Relaxed surfaces of LiTaNb2N4 (Pnnm)

Miller indices refer to the conventional cell with roughly a = 5.2 Å, b = 10.4 Å, c = 3.0 Å. A slab's termination, or an adsorbate's site, needn't be the most stable one. Unless it was free, the lattice is the bulk crystal's, which may come from another functional.

A (101) slab (8 Li, 32 N, 16 Nb and 8 Ta atoms), relaxed in r2SCAN:
64
Lattice="6.0005 0 0 0 10.3597 0 0 0 26.1504" pbc="T T F"
Nb 2.989 2.539 7.647
Nb 5.989 2.641 7.647
N 1.456 1.23 8.315
N 4.537 1.265 8.337
N 1.537 3.915 8.337
N 4.456 3.95 8.315
Li 2.953 -0.001 9.174
Li 5.953 5.18 9.174
Ta 0.035 0.067 9.294
Ta 3.035 5.113 9.294
N 4.346 6.465 9.933
N 1.346 9.074 9.933
N 1.468 6.356 10.033
N 4.468 9.184 10.033
Nb 1.503 2.559 10.11
Nb 4.503 2.621 10.11
Nb 5.902 7.738 10.77
Nb 2.902 7.802 10.77
N 5.989 1.206 10.925
N 2.989 3.973 10.925
N 3.015 1.304 11.001
N 0.014 3.876 11.001
Ta 1.396 5.189 11.788
Li 4.434 5.189 11.797
Li 1.434 10.351 11.797
Ta 4.396 10.35 11.788
N 2.846 6.48 12.538
N 5.846 9.059 12.538
N 5.897 6.411 12.57
N 2.896 9.128 12.57
Nb 5.975 2.538 12.744
Nb 2.975 2.642 12.744
Nb 4.374 7.718 13.407
Nb 1.374 7.822 13.407
N 4.453 1.231 13.58
N 1.503 1.3 13.613
N 1.452 3.948 13.58
N 4.503 3.88 13.613
Ta 2.953 0.009 14.362
Li 5.915 0.009 14.353
Li 2.915 5.171 14.353
Ta 5.953 5.171 14.362
N 1.334 6.484 15.15
N 4.334 9.056 15.15
N 4.361 6.386 15.226
N 1.36 9.153 15.226
Nb 1.447 2.622 15.381
Nb 4.447 2.558 15.381
Nb 2.846 7.739 16.041
Nb 5.847 7.801 16.041
N 2.881 1.176 16.118
N 5.881 4.004 16.118
N 0.003 1.285 16.218
N 3.003 3.894 16.218
Ta 4.314 5.247 16.856
Ta 1.314 10.293 16.856
Li 4.396 0.001 16.976
Li 1.396 5.179 16.976
N 2.893 6.41 17.836
N 5.812 6.445 17.814
N 2.812 9.095 17.814
N 5.893 9.13 17.836
Nb 1.36 7.718 18.503
Nb 4.36 7.821 18.503

A (100) slab (4 Li, 16 N, 8 Nb and 4 Ta atoms), relaxed in r2SCAN:
32
Lattice="3.0218 0 0 0 10.3597 0 0 0 26.2563" pbc="T T F"
Nb 0 2.616 7.654
N 1.511 1.355 8.274
N 1.511 4.006 8.331
Li 0 10.328 9.084
Ta 0 5.053 9.437
N 1.511 6.364 10.045
Nb 1.511 2.518 10.091
N 1.511 9.087 10.255
Nb 0 7.739 10.95
N 0 1.231 10.971
N 0 3.902 10.957
Ta 1.511 0.008 11.784
Li 1.511 5.249 11.925
Nb 0 2.627 12.72
N 0 6.48 12.714
N 0 9.135 12.667
N 1.511 1.3 13.543
Nb 1.511 7.807 13.536
N 1.511 3.955 13.59
Li 0 0.069 14.332
Ta 0 5.188 14.472
Nb 1.511 2.559 15.307
N 1.511 6.411 15.285
N 1.511 9.082 15.299
N 0 3.907 16.002
N 0 1.184 16.211
Nb 0 7.698 16.165
Ta 1.511 10.232 16.819
Li 1.511 5.149 17.173
N 0 9.185 17.926
N 0 6.535 17.982
Nb 1.511 7.796 18.602

A (121) slab (10 Li, 40 N, 20 Nb and 10 Ta atoms), relaxed in r2SCAN:
80
Lattice="6.0005 0 0 -2.957 11.6011 0 0 0 26.849" pbc="T T F"
N 4.437 1.939 7.479
N 4.45 5.303 7.927
Nb 3.069 0.708 8.446
Nb -0.066 0.769 8.515
N -1.539 10.761 8.508
N 1.575 10.79 8.616
Ta 4.507 3.535 8.705
Li -0.01 9.287 8.747
N -1.603 7.791 8.941
Ta 3.095 9.253 8.893
Li 1.393 3.42 9.022
N 1.518 7.766 8.969
Nb -0.105 6.229 9.126
Nb 2.965 6.176 9.127
N 1.53 1.523 9.746
N 4.492 1.535 9.921
N 2.972 4.126 10.013
N -0.116 4.224 10.049
Nb -1.452 11.132 10.717
Nb 1.535 11.181 10.791
N 3.015 9.545 10.859
N 0.051 9.589 10.943
Li -0.061 2.27 11.14
Ta 2.987 2.27 11.089
Li -1.537 8.065 11.12
Ta 1.42 8.064 11.073
N 2.885 6.55 11.212
N -0.063 6.612 11.279
Nb 1.408 4.95 11.406
Nb 4.409 5.03 11.46
N 0.025 0.308 12.134
N 2.961 0.398 12.125
N 1.429 2.975 12.404
N 4.361 3.069 12.412
Nb 3.028 9.926 13.052
Nb 0.024 10.012 13.098
N 1.488 8.365 13.212
N -1.455 8.41 13.285
Ta 1.435 1.101 13.425
Li 4.435 1.101 13.425
Ta -0.043 6.901 13.425
Li 2.957 6.901 13.425
N 1.368 5.392 13.564
N 4.426 5.438 13.637
Nb -0.111 3.79 13.751
Nb 2.886 3.876 13.797
N 1.553 10.733 14.438
N -1.516 10.827 14.445
N -0.091 1.803 14.724
N 2.845 1.893 14.715
Nb 1.505 8.772 15.389
Nb -1.495 8.853 15.443
N -0.023 7.19 15.57
N 3.029 7.252 15.637
Li 1.451 5.737 15.729
Li -0.026 11.532 15.71
Ta 4.494 5.738 15.776
Ta 2.927 11.532 15.76
N -0.137 4.213 15.906
N 2.899 4.257 15.99
Nb 4.379 2.621 16.058
Nb 1.365 2.67 16.132
N 0.03 9.578 16.8
N 2.942 9.676 16.836
N 4.379 0.667 16.928
N 1.34 0.678 17.103
Nb 0.019 7.574 17.723
Nb 2.949 7.626 17.722
Li -1.48 10.382 17.827
N 1.517 6.011 17.908
N 4.396 6.036 17.88
Ta 2.819 4.549 17.956
Li -0.077 4.515 18.102
Ta 1.407 10.267 18.144
N 4.339 3.012 18.233
Nb 2.936 1.432 18.334
N 1.452 3.042 18.341
Nb -0.199 1.493 18.403
N 1.464 8.5 18.922
N 4.434 0.262 19.37

A (110) slab (12 Li, 48 N, 24 Nb and 12 Ta atoms), relaxed in r2SCAN:
96
Lattice="6.0436 0 0 0 11.5844 0 0 0 28.8081" pbc="T T F"
Li 1.529 8.583 7.353
Li 6.028 2.343 7.585
N 2.982 10.011 7.639
N 0.048 9.843 7.774
Nb 4.58 11.165 7.988
Nb 1.462 11.261 8.009
N 6.041 4.238 8.56
N 3.02 4.286 8.605
N 1.477 1.591 8.82
N 4.553 1.562 8.804
Nb 3.035 6.136 9.423
Nb 6.033 6.125 9.412
N 1.517 7.695 9.383
N 4.533 7.694 9.465
Ta 1.524 3.442 9.677
Ta 4.513 3.417 9.669
Ta 3.034 9.182 9.782
Ta 6.033 9.175 9.767
N 1.508 10.726 10.022
N 4.539 10.716 10.019
Nb 3.026 0.784 10.229
Nb 6.036 0.769 10.257
N 4.539 5.344 10.704
N 1.504 5.355 10.694
N 3.023 2.776 11.094
N 6.039 2.774 11.091
Nb 1.508 7.273 11.66
Nb 4.539 7.266 11.678
N 0.002 8.844 11.794
N 3.024 8.863 11.767
Li 3.025 4.607 12.078
Li 6.04 4.601 12.073
Li 1.504 10.462 12.076
Li 4.542 10.459 12.083
N 3.022 0.427 12.368
N 6.043 0.424 12.382
Nb 1.51 2.009 12.506
Nb 4.533 2.009 12.508
N 0.001 6.492 13.075
N 3.023 6.496 13.072
N 1.511 3.918 13.526
N 4.534 3.918 13.526
Nb 0.001 8.523 13.941
Nb 3.024 8.526 13.938
N 1.51 10.118 14.149
N 4.534 10.117 14.151
Ta 0 0.008 14.41
Ta 3.022 0.008 14.398
Ta 1.512 5.808 14.395
Ta 4.534 5.791 14.413
N 1.512 1.482 14.657
N 4.532 1.481 14.659
Nb 0.002 3.074 14.87
Nb 3.023 3.077 14.867
N 1.513 7.682 15.282
N 4.533 7.681 15.282
N 0.001 5.104 15.736
N 3.023 5.107 15.733
Nb 1.511 9.591 16.301
Nb 4.532 9.591 16.302
N 0 11.173 16.441
N 3.021 11.175 16.426
Li 1.52 1.141 16.725
Li 4.526 1.137 16.732
Li 0.003 6.992 16.73
Li 3.018 6.999 16.735
N 0.002 2.737 17.041
N 3.023 2.756 17.014
Nb 1.517 4.334 17.13
Nb 4.53 4.327 17.148
N 0.001 8.824 17.714
N 3.017 8.825 17.717
N 4.525 6.245 18.114
N 1.517 6.255 18.104
Nb 0.004 10.815 18.579
Nb 3.014 10.831 18.551
N 1.517 0.884 18.789
N 4.53 0.873 18.787
Ta 0.012 2.417 19.026
Ta 3.011 2.424 19.041
Ta 1.491 8.183 19.139
Ta 4.546 8.158 19.131
N 1.511 3.906 19.343
N 4.539 3.904 19.425
Nb 0.013 5.463 19.385
Nb 3.012 5.474 19.396
N 1.531 10.038 20.004
N 4.499 10.008 19.988
N 6.042 7.313 20.203
N 3.019 7.361 20.248
Nb 4.483 0.339 20.799
Nb 1.558 0.434 20.82
N 3.07 1.757 21.034
N 6.004 1.588 21.169
Li 3.007 9.257 21.223
Li 4.551 3.017 21.455

A (111) slab (10 Li, 40 N, 20 Nb and 10 Ta atoms), relaxed in r2SCAN with the first 32 atoms held:
80
Lattice="6.0005 0 0 1.5218 10.6836 0 0 0 28.438" pbc="T T F"
Nb 5.889 5.795 12.031
Nb 2.889 5.886 12.053
Ta 1.435 3.109 12.283
Li 4.435 3.109 12.283
Nb 5.982 0.332 12.513
Nb 2.982 0.423 12.536
N 5.96 9.516 13.011
N 3.028 9.58 13.068
N 5.911 4.073 13.413
N 2.843 4.156 13.393
Li 1.435 8.132 13.549
Ta 4.435 8.132 13.549
N 4.506 1.424 13.705
N 1.438 1.507 13.685
N 5.843 6.684 14.03
N 2.911 6.747 14.087
Nb 1.367 5.248 14.585
Nb 4.367 5.157 14.562
Li 2.914 2.471 14.815
Ta 5.914 2.471 14.815
Nb 5.982 10.377 15.045
Nb 2.982 10.468 15.068
N 4.439 8.878 15.543
N 1.506 8.942 15.599
N 4.389 3.435 15.945
N 1.321 3.518 15.925
Ta 2.914 7.494 16.081
Li 5.914 7.494 16.081
N 2.984 0.786 16.236
N 5.917 0.869 16.216
N 4.321 6.046 16.562
N 1.389 6.109 16.619
Nb 2.973 1.515 7.608
Nb 5.974 1.608 7.648
N 1.428 0.102 7.957
N 4.516 0.124 7.974
N 2.925 5.46 8.532
Li 4.457 9.399 8.52
N 1.521 2.678 8.599
N 4.446 2.723 8.575
Ta 1.536 9.402 8.65
N 5.995 7.982 9.03
N 2.879 8.038 9.053
Nb 4.373 6.57 9.54
Ta 3.023 3.833 9.551
Nb 1.448 6.494 9.56
Li 5.933 3.668 9.788
Nb 1.5 0.975 10.013
Nb 4.468 1.046 10.035
N 1.473 10.158 10.488
N 4.532 10.214 10.559
N 4.378 4.828 10.81
N 1.44 4.717 10.857
Ta 5.906 8.737 11.032
Li 2.941 8.783 11.073
N 2.946 2.142 11.153
N 6.011 2.061 11.184
N 1.369 7.325 11.516
N 4.406 7.392 11.541
Nb 2.854 4.542 17.063
Nb 5.837 4.601 17.126
Li 1.409 1.852 17.241
Ta 4.408 1.838 17.289
Nb 4.446 9.73 17.629
Nb 1.444 9.809 17.637
N 2.867 8.229 18.044
N 5.999 8.293 18.142
N 2.842 2.815 18.344
N 5.798 2.892 18.496
Ta 1.281 6.813 18.49
Li 4.383 6.837 18.616
N 1.465 0.176 18.806
N 4.354 0.272 18.78
N 2.804 5.438 19.101
N 5.904 5.465 19.213
Nb 1.4 3.913 19.537
Li 5.934 1.181 19.598
Nb 4.233 3.976 19.602
Ta 2.838 1.306 19.659
N 2.914 2.914 20.831
